Relaxed surfaces of Ru4Al3 (R-3)

Miller indices refer to the conventional cell with roughly a = 11.2 Å, c = 5.2 Å. A slab's termination, or an adsorbate's site, needn't be the most stable one. Unless it was free, the lattice is the bulk crystal's, which may come from another functional.

A (41-50) slab (60 Al and 80 Ru atoms), relaxed in r2SCAN:
140
Lattice="10.3627 0 0 3.456 17.121 0 0 0 22.9373" pbc="T T F"
Al 0.1 0.008 7.241
Al 5.281 0.008 7.241
Al 3.422 2.418 7.242
Al 8.603 2.418 7.242
Ru 0.842 2.496 7.228
Ru 6.023 2.496 7.228
Ru 2.531 7.389 7.242
Ru 7.712 7.389 7.242
Al 3.355 9.82 7.21
Al 8.536 9.82 7.21
Al 5.221 14.619 7.235
Al 10.402 14.619 7.235
Ru 6.137 17.029 7.238
Ru 11.319 17.029 7.238
Al 1.751 4.918 7.254
Ru 4.324 4.878 7.277
Al 6.932 4.918 7.254
Ru 9.505 4.878 7.277
Al 5.115 7.314 7.258
Al 10.296 7.314 7.258
Ru 5.959 9.793 7.285
Ru 11.141 9.793 7.285
Ru 4.326 12.199 7.315
Ru 6.909 12.225 7.305
Ru 9.507 12.199 7.315
Ru 12.09 12.225 7.305
Ru 7.807 14.642 7.3
Ru 12.988 14.642 7.3
Ru 1.744 1.209 9.267
Ru 4.338 1.215 9.334
Ru 6.925 1.209 9.267
Ru 9.519 1.215 9.334
Ru 2.603 3.67 9.347
Al 5.191 3.672 9.349
Ru 7.785 3.67 9.347
Al 10.372 3.672 9.349
Al 3.439 6.157 9.329
Al 8.621 6.157 9.329
Ru 6.031 6.126 9.351
Ru 11.212 6.126 9.351
Ru 4.302 8.595 9.361
Al 6.896 8.556 9.367
Ru 9.483 8.595 9.361
Al 12.077 8.556 9.367
Ru 2.59 10.999 9.367
Al 5.186 11 9.41
Ru 7.771 10.999 9.367
Al 10.367 11 9.41
Al 3.454 13.429 9.402
Ru 6.048 13.448 9.36
Al 8.635 13.429 9.402
Ru 11.23 13.448 9.36
Ru 4.34 15.86 9.356
Al 6.929 15.897 9.358
Ru 9.521 15.86 9.356
Al 12.11 15.897 9.358
Al 3.449 2.425 11.445
Al 8.631 2.425 11.445
Al 1.704 4.896 11.418
Al 6.885 4.896 11.418
Al 3.472 17.098 11.424
Al 8.653 17.098 11.424
Ru 2.603 0.008 11.465
Ru 7.784 0.008 11.465
Ru 0.861 2.437 11.455
Ru 6.042 2.437 11.455
Ru 4.292 4.891 11.454
Ru 9.474 4.891 11.454
Ru 2.593 7.338 11.469
Ru 5.183 7.338 11.469
Ru 7.774 7.338 11.469
Ru 10.365 7.338 11.469
Al 3.481 9.78 11.519
Ru 6.074 9.785 11.484
Al 8.663 9.78 11.519
Ru 11.256 9.785 11.484
Ru 4.324 12.239 11.482
Ru 9.506 12.239 11.482
Al 6.917 12.251 11.492
Al 12.099 12.251 11.492
Al 5.169 14.699 11.513
Ru 7.764 14.668 11.473
Al 10.351 14.699 11.513
Ru 12.945 14.668 11.473
Al 1.732 1.247 13.535
Al 6.913 1.247 13.535
Al 5.181 3.676 13.527
Al 10.362 3.676 13.527
Ru 4.318 1.228 13.578
Ru 9.499 1.228 13.578
Ru 2.595 3.678 13.571
Ru 7.777 3.678 13.571
Al 3.471 6.12 13.57
Ru 6.065 6.081 13.576
Al 8.652 6.12 13.57
Ru 11.246 6.081 13.576
Al 1.746 8.519 13.608
Ru 4.336 8.55 13.586
Al 6.927 8.519 13.608
Ru 9.517 8.55 13.586
Ru 2.582 11.006 13.59
Al 5.176 11.004 13.588
Ru 7.763 11.006 13.59
Al 10.357 11.004 13.588
Ru 6.029 13.461 13.603
Ru 11.21 13.461 13.603
Ru 4.302 15.937 13.582
Al 6.894 15.9 13.58
Ru 9.483 15.937 13.582
Al 12.075 15.9 13.58
Ru 3.441 13.467 13.67
Ru 8.623 13.467 13.67
Ru 2.56 0.034 15.637
Ru 7.741 0.034 15.637
Ru 0.859 2.477 15.622
Ru 3.458 2.451 15.632
Ru 6.041 2.477 15.622
Ru 8.639 2.451 15.632
Al 5.146 0.057 15.703
Al 10.327 0.057 15.703
Al 1.831 4.856 15.727
Ru 4.407 4.883 15.652
Al 7.012 4.856 15.727
Ru 9.589 4.883 15.652
Ru 2.654 7.287 15.695
Ru 7.836 7.287 15.695
Al 5.252 7.362 15.68
Al 10.433 7.362 15.68
Al 3.434 9.758 15.684
Ru 6.043 9.798 15.661
Al 8.616 9.758 15.684
Ru 11.224 9.798 15.661
Ru 4.344 12.18 15.709
Ru 9.525 12.18 15.709
Al 6.945 12.258 15.695
Al 12.126 12.258 15.695
Al 5.086 14.668 15.697
Al 10.267 14.668 15.697
Ru 7.685 14.768 15.699
Ru 12.867 14.768 15.699

A (41-50) slab with F added as an adsorbate (60 Al, 1 F and 80 Ru atoms, net moment 0.5 μB), relaxed in r2SCAN with the first 84 atoms held:
141
Lattice="10.3627 0 0 3.456 17.121 0 0 0 22.9373" pbc="T T F"
Al 0.1 0.008 5.991
Al 5.281 0.008 5.991
Al 3.422 2.418 5.992
Al 8.603 2.418 5.992
Ru 0.842 2.496 5.978
Ru 6.023 2.496 5.978
Al 1.751 4.918 6.004
Ru 4.324 4.878 6.027
Al 6.932 4.918 6.004
Ru 9.505 4.878 6.027
Al 5.115 7.314 6.008
Al 10.296 7.314 6.008
Ru 2.531 7.389 5.992
Ru 7.712 7.389 5.992
Al 3.355 9.82 5.96
Ru 5.959 9.793 6.035
Al 8.536 9.82 5.96
Ru 11.141 9.793 6.035
Al 5.221 14.619 5.985
Al 10.402 14.619 5.985
Ru 6.137 17.029 5.988
Ru 11.319 17.029 5.988
Ru 4.326 12.199 6.065
Ru 6.909 12.225 6.055
Ru 9.507 12.199 6.065
Ru 12.09 12.225 6.055
Ru 7.807 14.642 6.05
Ru 12.988 14.642 6.05
Ru 1.744 1.209 8.017
Ru 6.925 1.209 8.017
Ru 4.338 1.215 8.084
Ru 9.519 1.215 8.084
Ru 2.603 3.67 8.097
Al 5.191 3.672 8.099
Ru 7.785 3.67 8.097
Al 10.372 3.672 8.099
Ru 6.031 6.126 8.101
Ru 11.212 6.126 8.101
Al 3.439 6.157 8.079
Al 8.621 6.157 8.079
Ru 4.302 8.595 8.111
Al 6.896 8.556 8.117
Ru 9.483 8.595 8.111
Al 12.077 8.556 8.117
Ru 2.59 10.999 8.117
Ru 7.771 10.999 8.117
Ru 6.048 13.448 8.11
Ru 11.23 13.448 8.11
Ru 4.34 15.86 8.106
Al 6.929 15.897 8.108
Ru 9.521 15.86 8.106
Al 12.11 15.897 8.108
Al 5.186 11 8.16
Al 10.367 11 8.16
Al 3.454 13.429 8.152
Al 8.635 13.429 8.152
Ru 2.603 0.008 10.215
Ru 7.784 0.008 10.215
Ru 0.861 2.437 10.205
Al 3.449 2.425 10.195
Ru 6.042 2.437 10.205
Al 8.631 2.425 10.195
Al 1.704 4.896 10.168
Ru 4.292 4.891 10.204
Al 6.885 4.896 10.168
Ru 9.474 4.891 10.204
Ru 2.593 7.338 10.219
Ru 5.183 7.338 10.219
Ru 7.774 7.338 10.219
Ru 10.365 7.338 10.219
Ru 6.074 9.785 10.234
Ru 11.256 9.785 10.234
Ru 4.324 12.239 10.232
Ru 9.506 12.239 10.232
Al 6.917 12.251 10.242
Al 12.099 12.251 10.242
Ru 7.764 14.668 10.223
Ru 12.945 14.668 10.223
Al 3.472 17.098 10.174
Al 8.653 17.098 10.174
Al 3.481 9.78 10.269
Al 8.663 9.78 10.269
Al 5.169 14.699 10.263
Al 10.351 14.699 10.263
Ru 4.315 1.224 12.327
Al 6.911 1.244 12.284
Ru 9.5 1.228 12.326
Al 1.73 1.25 12.284
Ru 2.591 3.679 12.322
Al 5.175 3.672 12.281
Ru 7.774 3.673 12.318
Al 10.36 3.678 12.275
Al 3.469 6.117 12.318
Ru 6.06 6.074 12.318
Al 8.655 6.118 12.308
Ru 11.247 6.087 12.327
Ru 4.329 8.546 12.334
Ru 2.592 11.012 12.336
Al 5.184 11.009 12.321
Al 10.373 11.008 12.317
Ru 11.221 13.467 12.349
Ru 4.306 15.943 12.332
Al 6.897 15.897 12.327
Ru 9.483 15.934 12.332
Al 12.079 15.904 12.324
Al 1.736 8.541 12.358
Al 6.916 8.512 12.357
Ru 9.507 8.563 12.372
Ru 7.781 10.992 12.376
Ru 3.453 13.477 12.41
Ru 6.037 13.464 12.352
Ru 8.634 13.462 12.43
Ru 2.56 0.028 14.383
Ru 7.74 0.028 14.385
Ru 3.451 2.444 14.382
Ru 8.635 2.447 14.381
Ru 0.856 2.485 14.371
Ru 6.029 2.456 14.372
Ru 4.395 4.884 14.406
Ru 9.575 4.884 14.398
Ru 7.802 7.213 14.431
Ru 2.636 7.291 14.434
Al 5.232 7.348 14.432
Al 10.423 7.363 14.426
Al 3.389 9.766 14.43
Ru 5.969 9.795 14.404
Ru 11.247 9.868 14.419
Ru 9.61 12.191 14.43
Al 6.96 12.258 14.43
Al 12.19 12.306 14.427
Al 10.271 14.656 14.443
Ru 12.875 14.793 14.447
Al 5.143 0.048 14.452
Al 10.331 0.072 14.455
Al 6.988 4.805 14.48
Al 1.822 4.861 14.483
Al 8.47 9.648 14.507
Ru 4.369 12.172 14.451
Al 5.085 14.66 14.451
Ru 7.675 14.768 14.453
F 9.392 10.268 15.89

A (41-50) slab with F added as an adsorbate (60 Al, 1 F and 80 Ru atoms, net moment 0.4 μB), relaxed in r2SCAN with the first 84 atoms held:
141
Lattice="10.3627 0 0 3.456 17.121 0 0 0 22.9373" pbc="T T F"
Al 0.1 0.008 5.991
Al 5.281 0.008 5.991
Al 3.422 2.418 5.992
Al 8.603 2.418 5.992
Ru 0.842 2.496 5.978
Ru 6.023 2.496 5.978
Al 1.751 4.918 6.004
Ru 4.324 4.878 6.027
Al 6.932 4.918 6.004
Ru 9.505 4.878 6.027
Al 5.115 7.314 6.008
Al 10.296 7.314 6.008
Ru 2.531 7.389 5.992
Ru 7.712 7.389 5.992
Al 3.355 9.82 5.96
Ru 5.959 9.793 6.035
Al 8.536 9.82 5.96
Ru 11.141 9.793 6.035
Al 5.221 14.619 5.985
Al 10.402 14.619 5.985
Ru 6.137 17.029 5.988
Ru 11.319 17.029 5.988
Ru 4.326 12.199 6.065
Ru 6.909 12.225 6.055
Ru 9.507 12.199 6.065
Ru 12.09 12.225 6.055
Ru 7.807 14.642 6.05
Ru 12.988 14.642 6.05
Ru 1.744 1.209 8.017
Ru 6.925 1.209 8.017
Ru 4.338 1.215 8.084
Ru 9.519 1.215 8.084
Ru 2.603 3.67 8.097
Al 5.191 3.672 8.099
Ru 7.785 3.67 8.097
Al 10.372 3.672 8.099
Ru 6.031 6.126 8.101
Ru 11.212 6.126 8.101
Al 3.439 6.157 8.079
Al 8.621 6.157 8.079
Ru 4.302 8.595 8.111
Al 6.896 8.556 8.117
Ru 9.483 8.595 8.111
Al 12.077 8.556 8.117
Ru 2.59 10.999 8.117
Ru 7.771 10.999 8.117
Ru 6.048 13.448 8.11
Ru 11.23 13.448 8.11
Ru 4.34 15.86 8.106
Al 6.929 15.897 8.108
Ru 9.521 15.86 8.106
Al 12.11 15.897 8.108
Al 5.186 11 8.16
Al 10.367 11 8.16
Al 3.454 13.429 8.152
Al 8.635 13.429 8.152
Ru 2.603 0.008 10.215
Ru 7.784 0.008 10.215
Ru 0.861 2.437 10.205
Al 3.449 2.425 10.195
Ru 6.042 2.437 10.205
Al 8.631 2.425 10.195
Al 1.704 4.896 10.168
Ru 4.292 4.891 10.204
Al 6.885 4.896 10.168
Ru 9.474 4.891 10.204
Ru 2.593 7.338 10.219
Ru 5.183 7.338 10.219
Ru 7.774 7.338 10.219
Ru 10.365 7.338 10.219
Ru 6.074 9.785 10.234
Ru 11.256 9.785 10.234
Ru 4.324 12.239 10.232
Ru 9.506 12.239 10.232
Al 6.917 12.251 10.242
Al 12.099 12.251 10.242
Ru 7.764 14.668 10.223
Ru 12.945 14.668 10.223
Al 3.472 17.098 10.174
Al 8.653 17.098 10.174
Al 3.481 9.78 10.269
Al 8.663 9.78 10.269
Al 5.169 14.699 10.263
Al 10.351 14.699 10.263
Al 1.735 1.246 12.283
Ru 4.324 1.231 12.326
Ru 9.504 1.229 12.33
Al 6.92 1.254 12.286
Ru 2.596 3.676 12.319
Al 5.181 3.676 12.277
Ru 7.78 3.68 12.321
Al 10.363 3.676 12.278
Al 3.467 6.117 12.317
Ru 6.066 6.08 12.327
Al 8.651 6.123 12.317
Ru 11.242 6.08 12.326
Ru 4.331 8.544 12.336
Ru 9.508 8.551 12.34
Ru 2.576 11.001 12.33
Al 5.168 10.996 12.316
Al 10.35 11.003 12.315
Ru 11.225 13.467 12.345
Ru 4.303 15.935 12.334
Al 6.894 15.902 12.312
Ru 9.493 15.949 12.326
Al 12.082 15.903 12.324
Al 1.736 8.515 12.354
Al 6.914 8.527 12.359
Ru 7.748 11.021 12.385
Ru 6.042 13.447 12.394
Ru 3.454 13.461 12.429
Ru 8.641 13.481 12.422
Ru 2.588 0.034 14.382
Ru 7.761 0.035 14.386
Ru 3.461 2.444 14.382
Ru 0.86 2.475 14.372
Ru 6.052 2.493 14.372
Ru 8.646 2.454 14.383
Ru 4.41 4.881 14.403
Ru 9.59 4.892 14.402
Ru 2.634 7.262 14.442
Ru 7.827 7.292 14.442
Al 5.234 7.353 14.429
Al 10.42 7.369 14.442
Al 3.342 9.716 14.414
Ru 5.933 9.77 14.41
Al 8.571 9.758 14.429
Ru 11.173 9.813 14.401
Ru 4.32 12.105 14.438
Ru 9.6 12.171 14.445
Al 12.171 12.264 14.431
Al 5.086 14.663 14.445
Al 10.277 14.672 14.445
Ru 7.702 14.837 14.436
Ru 12.874 14.787 14.448
Al 5.182 0.095 14.458
Al 10.351 0.059 14.457
Al 1.832 4.84 14.478
Al 7.018 4.863 14.478
Al 7.084 12.367 14.536
F 6.17 11.72 15.904

A (41-50) slab with F added as an adsorbate (60 Al, 1 F and 80 Ru atoms, net moment 0.2 μB), relaxed in r2SCAN with the first 84 atoms held:
141
Lattice="10.3627 0 0 3.456 17.121 0 0 0 22.9373" pbc="T T F"
Al 0.1 0.008 5.991
Al 5.281 0.008 5.991
Al 3.422 2.418 5.992
Al 8.603 2.418 5.992
Ru 0.842 2.496 5.978
Ru 6.023 2.496 5.978
Al 1.751 4.918 6.004
Ru 4.324 4.878 6.027
Al 6.932 4.918 6.004
Ru 9.505 4.878 6.027
Al 5.115 7.314 6.008
Al 10.296 7.314 6.008
Ru 2.531 7.389 5.992
Ru 7.712 7.389 5.992
Al 3.355 9.82 5.96
Ru 5.959 9.793 6.035
Al 8.536 9.82 5.96
Ru 11.141 9.793 6.035
Al 5.221 14.619 5.985
Al 10.402 14.619 5.985
Ru 6.137 17.029 5.988
Ru 11.319 17.029 5.988
Ru 4.326 12.199 6.065
Ru 6.909 12.225 6.055
Ru 9.507 12.199 6.065
Ru 12.09 12.225 6.055
Ru 7.807 14.642 6.05
Ru 12.988 14.642 6.05
Ru 1.744 1.209 8.017
Ru 6.925 1.209 8.017
Ru 4.338 1.215 8.084
Ru 9.519 1.215 8.084
Ru 2.603 3.67 8.097
Al 5.191 3.672 8.099
Ru 7.785 3.67 8.097
Al 10.372 3.672 8.099
Ru 6.031 6.126 8.101
Ru 11.212 6.126 8.101
Al 3.439 6.157 8.079
Al 8.621 6.157 8.079
Ru 4.302 8.595 8.111
Al 6.896 8.556 8.117
Ru 9.483 8.595 8.111
Al 12.077 8.556 8.117
Ru 2.59 10.999 8.117
Ru 7.771 10.999 8.117
Ru 6.048 13.448 8.11
Ru 11.23 13.448 8.11
Ru 4.34 15.86 8.106
Al 6.929 15.897 8.108
Ru 9.521 15.86 8.106
Al 12.11 15.897 8.108
Al 5.186 11 8.16
Al 10.367 11 8.16
Al 3.454 13.429 8.152
Al 8.635 13.429 8.152
Ru 2.603 0.008 10.215
Ru 7.784 0.008 10.215
Ru 0.861 2.437 10.205
Al 3.449 2.425 10.195
Ru 6.042 2.437 10.205
Al 8.631 2.425 10.195
Al 1.704 4.896 10.168
Ru 4.292 4.891 10.204
Al 6.885 4.896 10.168
Ru 9.474 4.891 10.204
Ru 2.593 7.338 10.219
Ru 5.183 7.338 10.219
Ru 7.774 7.338 10.219
Ru 10.365 7.338 10.219
Ru 6.074 9.785 10.234
Ru 11.256 9.785 10.234
Ru 4.324 12.239 10.232
Ru 9.506 12.239 10.232
Al 6.917 12.251 10.242
Al 12.099 12.251 10.242
Ru 7.764 14.668 10.223
Ru 12.945 14.668 10.223
Al 3.472 17.098 10.174
Al 8.653 17.098 10.174
Al 3.481 9.78 10.269
Al 8.663 9.78 10.269
Al 5.169 14.699 10.263
Al 10.351 14.699 10.263
Al 1.727 1.241 12.281
Ru 4.308 1.218 12.328
Al 6.902 1.25 12.275
Ru 9.491 1.225 12.324
Ru 2.588 3.668 12.315
Al 5.172 3.665 12.286
Al 10.349 3.69 12.288
Al 3.472 6.12 12.298
Al 8.657 6.124 12.324
Ru 11.243 6.079 12.33
Ru 4.345 8.551 12.338
Ru 9.522 8.555 12.329
Ru 2.583 11.004 12.343
Al 5.173 11.006 12.335
Ru 7.758 11.009 12.337
Al 10.356 11.004 12.335
Ru 4.293 15.937 12.329
Al 6.886 15.896 12.337
Ru 9.477 15.933 12.33
Al 12.069 15.892 12.324
Ru 7.771 3.685 12.361
Ru 6.073 6.073 12.352
Al 1.755 8.519 12.356
Al 6.943 8.514 12.36
Ru 3.442 13.463 12.42
Ru 6.027 13.461 12.351
Ru 8.623 13.466 12.418
Ru 11.21 13.459 12.351
Ru 2.535 0.039 14.388
Ru 7.72 0.041 14.373
Ru 6.024 2.419 14.384
Ru 8.671 2.409 14.369
Ru 0.84 2.466 14.363
Ru 3.46 2.453 14.379
Ru 4.323 4.903 14.391
Ru 2.691 7.264 14.438
Ru 7.918 7.323 14.449
Al 5.281 7.373 14.423
Al 10.499 7.403 14.406
Al 3.449 9.748 14.447
Ru 6.053 9.805 14.399
Al 8.633 9.761 14.419
Ru 11.246 9.819 14.409
Al 6.943 12.258 14.442
Al 12.127 12.271 14.448
Al 5.085 14.67 14.446
Al 10.266 14.663 14.446
Ru 12.863 14.77 14.447
Al 5.113 0.023 14.458
Al 10.314 0.049 14.462
Al 1.772 4.846 14.46
Al 6.855 4.787 14.517
Ru 9.596 4.931 14.46
Ru 4.344 12.18 14.461
Ru 9.524 12.181 14.457
Ru 7.683 14.751 14.452
F 7.725 5.442 15.911
